Relaxed point defects in C (R-3m)

Each is one defect in a periodic cell, named by the atoms that it adds and removes. Nearby atoms may have rearranged, and its site needn't be the most stable one. Unless it was free, the lattice is the bulk crystal's, which may come from another functional.

Rh in place of one C atom (C59Rh, atomic moments summing to 0.6 μB), loosely relaxed in r2SCAN+rVV10:
60
Lattice="-4.5752 -7.9244 0 -9.1504 0 0 -4.5752 -2.6415 -8.1698" pbc="T T T"
C -9.847 -6.503 -7.27
C -10.544 -5.28 -7.257
C -8.391 -6.496 -7.219
C -7.694 -5.281 -7.203
C -9.819 -4.023 -7.246
C -8.422 -4.032 -7.208
C -10.315 -7.589 -6.457
C -11.725 -5.136 -6.474
C -10.544 -3.083 -6.46
C -7.951 -7.58 -6.415
C -6.548 -5.137 -6.371
C -7.736 -3.105 -6.377
C -11.745 -3.758 -5.961
C -9.14 -8.288 -5.919
C -6.571 -3.785 -5.809
C -11.472 -7.447 -5.714
C -12.183 -6.219 -5.727
C -9.862 -2.162 -5.672
C -6.817 -7.427 -5.63
C -6.112 -6.209 -5.612
C -8.453 -2.19 -5.632
C -9.154 -8.854 -4.693
C -12.219 -3.485 -4.728
C -6.123 -3.534 -4.551
C -11.682 -8.177 -4.415
C -12.912 -6.032 -4.433
C -10.404 -1.619 -4.378
C -6.623 -8.165 -4.344
C -5.369 -6.024 -4.33
C -7.926 -1.638 -4.348
C -12.893 -4.533 -3.923
C -10.396 -8.92 -3.85
C -7.919 -8.926 -3.825
C -5.294 -4.523 -3.83
C -11.695 -2.377 -3.846
C -6.644 -2.381 -3.747
C -12.228 -7.057 -3.579
C -6.048 -7.063 -3.464
C -9.173 -1.704 -3.512
C -9.881 -8.374 -2.563
C -12.247 -4.34 -2.555
C -11.516 -3.121 -2.551
C -8.472 -8.384 -2.539
C -6.799 -2.971 -2.368
C -11.796 -6.802 -2.33
C -9.186 -2.316 -2.31
C -6.578 -6.777 -2.221
C -10.612 -7.483 -1.794
C -7.794 -7.465 -1.757
C -11.799 -5.437 -1.792
Rh -5.297 -4.1 -1.842
C -10.361 -3.011 -1.799
C -7.998 -2.974 -1.738
C -6.531 -5.523 -1.522
C -9.921 -6.554 -0.974
C -10.638 -5.3 -0.986
C -9.907 -4.099 -0.993
C -8.529 -6.553 -0.95
C -7.78 -5.318 -0.88
C -8.472 -4.096 -0.927

Co in place of one C atom (C59Co, charge -1, atomic moments summing to 1.3 μB), loosely relaxed in r2SCAN+rVV10:
60
Lattice="-4.5752 -7.9244 0 -9.1504 0 0 -4.5752 -2.6415 -8.1698" pbc="T T T"
C -9.872 -6.505 -7.245
C -8.421 -6.505 -7.222
C -10.57 -5.289 -7.242
C -7.725 -5.29 -7.21
C -9.849 -4.035 -7.239
C -8.452 -4.041 -7.214
C -10.331 -7.589 -6.441
C -7.972 -7.592 -6.426
C -11.745 -5.14 -6.449
C -6.572 -5.145 -6.388
C -10.572 -3.094 -6.447
C -7.756 -3.112 -6.393
C -9.156 -8.296 -5.919
C -11.765 -3.768 -5.931
C -6.589 -3.789 -5.833
C -11.486 -7.44 -5.688
C -6.829 -7.443 -5.652
C -12.193 -6.218 -5.691
C -9.876 -2.175 -5.666
C -6.122 -6.227 -5.642
C -8.467 -2.194 -5.639
C -9.164 -8.871 -4.696
C -12.243 -3.491 -4.694
C -6.133 -3.534 -4.576
C -11.691 -8.179 -4.401
C -6.629 -8.18 -4.363
C -12.93 -6.036 -4.4
C -5.381 -6.034 -4.359
C -10.411 -1.626 -4.375
C -7.93 -1.644 -4.359
C -12.926 -4.531 -3.876
C -5.338 -4.545 -3.852
C -10.403 -8.923 -3.848
C -7.925 -8.935 -3.829
C -11.703 -2.383 -3.827
C -6.643 -2.381 -3.759
C -12.254 -7.072 -3.547
C -6.045 -7.082 -3.489
C -9.171 -1.685 -3.513
C -9.874 -8.376 -2.562
C -8.469 -8.383 -2.546
C -12.297 -4.321 -2.491
C -11.519 -3.117 -2.526
C -6.735 -2.944 -2.352
C -11.785 -6.793 -2.31
C -9.168 -2.317 -2.32
C -6.554 -6.798 -2.246
Co -5.36 -4.141 -2.003
C -10.594 -7.474 -1.787
C -7.765 -7.48 -1.761
C -11.786 -5.429 -1.774
C -10.349 -3.004 -1.803
C -7.977 -2.962 -1.751
C -6.498 -5.5 -1.604
C -9.887 -6.543 -0.987
C -8.492 -6.537 -0.983
C -10.611 -5.29 -0.983
C -9.878 -4.093 -1.003
C -8.441 -4.074 -0.955
C -7.736 -5.304 -0.94

Co in place of one C atom (C59Co, charge +1), relaxed in r2SCAN+rVV10:
60
Lattice="-4.5752 -7.9244 0 -9.1504 0 0 -4.5752 -2.6415 -8.1698" pbc="T T T"
C -9.869 -6.504 -7.252
C -8.415 -6.5 -7.221
C -10.567 -5.282 -7.236
C -7.719 -5.285 -7.211
C -9.843 -4.025 -7.229
C -8.445 -4.033 -7.211
C -10.326 -7.591 -6.44
C -7.965 -7.586 -6.423
C -11.737 -5.138 -6.439
C -6.561 -5.144 -6.396
C -10.557 -3.088 -6.43
C -7.748 -3.106 -6.389
C -9.147 -8.293 -5.913
C -11.751 -3.764 -5.914
C -6.581 -3.792 -5.836
C -11.474 -7.444 -5.683
C -6.819 -7.442 -5.655
C -12.182 -6.217 -5.684
C -9.864 -2.165 -5.657
C -6.112 -6.222 -5.646
C -8.452 -2.188 -5.633
C -9.152 -8.851 -4.684
C -12.217 -3.488 -4.678
C -6.117 -3.538 -4.585
C -11.672 -8.174 -4.388
C -6.623 -8.168 -4.36
C -12.911 -6.035 -4.39
C -5.365 -6.027 -4.364
C -10.395 -1.622 -4.362
C -7.917 -1.639 -4.348
C -12.908 -4.528 -3.861
C -5.32 -4.54 -3.864
C -10.386 -8.917 -3.835
C -7.911 -8.924 -3.822
C -11.69 -2.371 -3.813
C -6.622 -2.387 -3.766
C -12.22 -7.059 -3.541
C -6.07 -7.044 -3.501
C -9.154 -1.71 -3.508
C -9.861 -8.374 -2.545
C -8.451 -8.381 -2.533
C -12.257 -4.327 -2.487
C -11.505 -3.104 -2.512
C -6.763 -3.003 -2.4
C -11.777 -6.798 -2.293
C -6.554 -6.775 -2.255
C -9.157 -2.292 -2.292
Co -5.382 -4.147 -2.013
C -10.578 -7.475 -1.774
C -7.76 -7.467 -1.757
C -11.772 -5.43 -1.756
C -10.333 -2.998 -1.787
C -7.962 -2.963 -1.745
C -6.503 -5.468 -1.609
C -9.874 -6.546 -0.965
C -8.475 -6.545 -0.955
C -10.591 -5.295 -0.972
C -9.869 -4.091 -0.992
C -8.432 -4.085 -0.962
C -7.726 -5.303 -0.91

Co in place of one C atom (C59Co, charge -3, atomic moments summing to 1.3 μB), loosely relaxed in r2SCAN+rVV10:
60
Lattice="-4.5752 -7.9244 0 -9.1504 0 0 -4.5752 -2.6415 -8.1698" pbc="T T T"
C -10.624 -5.26 -7.255
C -9.951 -6.488 -7.249
C -8.519 -6.513 -7.248
C -7.8 -5.305 -7.243
C -9.88 -4.016 -7.243
C -8.488 -4.049 -7.22
C -6.615 -5.182 -6.471
C -11.798 -5.074 -6.475
C -10.414 -7.593 -6.432
C -8.086 -7.618 -6.447
C -10.572 -3.073 -6.433
C -7.75 -3.138 -6.401
C -9.247 -8.3 -5.897
C -6.545 -3.819 -5.914
C -11.753 -3.743 -5.899
C -6.182 -6.307 -5.774
C -6.927 -7.493 -5.698
C -9.856 -2.175 -5.651
C -11.527 -7.426 -5.649
C -12.169 -6.146 -5.629
C -8.45 -2.197 -5.64
C -9.215 -8.884 -4.662
C -5.986 -3.497 -4.698
C -12.203 -3.456 -4.641
Co -14.078 -6.35 -4.498
C -6.711 -8.227 -4.391
C -10.418 -1.627 -4.366
C -7.925 -1.629 -4.357
C -11.712 -8.146 -4.342
C -12.338 -5.831 -4.239
C -7.974 -8.953 -3.809
C -10.438 -8.908 -3.794
C -12.825 -4.502 -3.766
C -5.258 -4.474 -3.818
C -11.683 -2.372 -3.775
C -6.633 -2.398 -3.838
C -6.097 -7.215 -3.488
C -12.249 -7.007 -3.455
C -9.17 -1.666 -3.5
C -6.076 -4.373 -2.575
C -6.826 -3.168 -2.579
C -9.909 -8.352 -2.502
C -8.507 -8.385 -2.509
C -11.468 -3.094 -2.462
C -12.165 -4.302 -2.432
C -6.573 -6.851 -2.271
C -9.138 -2.276 -2.289
C -11.823 -6.783 -2.109
C -6.541 -5.463 -1.812
C -7.953 -2.993 -1.796
C -7.778 -7.473 -1.744
C -10.606 -7.428 -1.692
C -11.747 -5.412 -1.665
C -10.304 -2.932 -1.706
C -7.705 -5.282 -0.998
C -8.397 -4.068 -0.982
C -9.849 -6.495 -0.901
C -8.452 -6.517 -0.948
C -10.549 -5.246 -0.888
C -9.837 -4.038 -0.938

Co in place of one C atom (C59Co, atomic moments summing to 0.7 μB), loosely relaxed in r2SCAN+rVV10:
60
Lattice="-4.5752 -7.9244 0 -9.1504 0 0 -4.5752 -2.6415 -8.1698" pbc="T T T"
C -9.873 -6.503 -7.246
C -8.42 -6.503 -7.223
C -10.571 -5.287 -7.239
C -7.724 -5.288 -7.216
C -9.85 -4.03 -7.236
C -8.452 -4.038 -7.216
C -10.332 -7.589 -6.439
C -7.969 -7.59 -6.427
C -11.742 -5.14 -6.443
C -6.568 -5.146 -6.4
C -10.566 -3.09 -6.442
C -7.756 -3.109 -6.395
C -9.153 -8.295 -5.916
C -11.76 -3.765 -5.925
C -6.583 -3.788 -5.848
C -11.482 -7.443 -5.686
C -6.825 -7.441 -5.657
C -12.188 -6.216 -5.69
C -6.117 -6.223 -5.651
C -9.874 -2.169 -5.664
C -8.464 -2.189 -5.641
C -9.159 -8.856 -4.689
C -12.23 -3.493 -4.689
C -6.127 -3.536 -4.594
C -11.685 -8.18 -4.396
C -6.628 -8.171 -4.362
C -12.922 -6.033 -4.4
C -5.377 -6.031 -4.366
C -10.407 -1.624 -4.37
C -7.929 -1.643 -4.356
C -12.923 -4.529 -3.878
C -5.332 -4.539 -3.87
C -10.397 -8.923 -3.841
C -7.92 -8.93 -3.827
C -11.7 -2.379 -3.822
C -6.635 -2.39 -3.768
C -12.234 -7.06 -3.552
C -6.061 -7.059 -3.496
C -9.169 -1.712 -3.515
C -9.873 -8.374 -2.555
C -8.463 -8.38 -2.542
C -12.297 -4.323 -2.487
C -11.522 -3.114 -2.52
C -6.774 -3.017 -2.401
C -11.791 -6.796 -2.306
C -6.562 -6.77 -2.256
C -9.171 -2.317 -2.313
Co -5.368 -4.151 -2.019
C -10.593 -7.476 -1.785
C -7.774 -7.461 -1.77
C -11.789 -5.431 -1.768
C -10.355 -3.006 -1.793
C -7.978 -2.989 -1.764
C -6.5 -5.486 -1.582
C -9.893 -6.547 -0.976
C -8.497 -6.542 -0.966
C -10.62 -5.296 -0.975
C -9.888 -4.096 -0.992
C -7.746 -5.306 -0.922
C -8.454 -4.093 -0.948

Co in place of one C atom (C59Co, charge -2, atomic moments summing to 0.7 μB), loosely relaxed in r2SCAN+rVV10:
60
Lattice="-4.5752 -7.9244 0 -9.1504 0 0 -4.5752 -2.6415 -8.1698" pbc="T T T"
C -10.629 -5.266 -7.258
C -9.956 -6.495 -7.241
C -8.52 -6.521 -7.249
C -7.811 -5.307 -7.247
C -9.89 -4.017 -7.244
C -8.499 -4.047 -7.225
C -8.078 -7.628 -6.462
C -6.622 -5.181 -6.481
C -11.785 -5.085 -6.452
C -10.416 -7.598 -6.432
C -10.581 -3.073 -6.432
C -7.757 -3.138 -6.406
C -9.241 -8.306 -5.9
C -6.553 -3.82 -5.918
C -11.755 -3.745 -5.889
C -6.197 -6.306 -5.789
C -6.922 -7.501 -5.715
C -11.528 -7.437 -5.65
C -9.861 -2.176 -5.652
C -12.162 -6.155 -5.625
C -8.454 -2.199 -5.642
C -9.207 -8.87 -4.664
C -6 -3.504 -4.7
C -12.203 -3.462 -4.634
Co -14.111 -6.305 -4.511
C -6.704 -8.223 -4.402
C -10.419 -1.631 -4.363
C -7.923 -1.637 -4.356
C -11.703 -8.148 -4.339
C -12.357 -5.842 -4.233
C -10.427 -8.912 -3.794
C -7.964 -8.947 -3.806
C -12.838 -4.503 -3.763
C -5.273 -4.476 -3.814
C -11.686 -2.372 -3.772
C -6.629 -2.399 -3.836
C -6.136 -7.167 -3.517
C -12.2 -7.002 -3.451
C -9.166 -1.689 -3.504
C -6.074 -4.361 -2.561
C -6.818 -3.156 -2.567
C -9.9 -8.356 -2.499
C -8.497 -8.382 -2.509
C -11.467 -3.094 -2.459
C -12.162 -4.31 -2.432
C -6.573 -6.833 -2.279
C -9.135 -2.274 -2.288
C -11.813 -6.791 -2.106
C -6.546 -5.449 -1.809
C -7.947 -2.986 -1.787
C -7.769 -7.472 -1.742
C -10.596 -7.438 -1.684
C -11.737 -5.41 -1.667
C -10.304 -2.943 -1.71
C -7.705 -5.276 -0.99
C -8.393 -4.059 -0.979
C -9.842 -6.5 -0.897
C -8.445 -6.517 -0.946
C -10.543 -5.249 -0.888
C -9.839 -4.038 -0.935
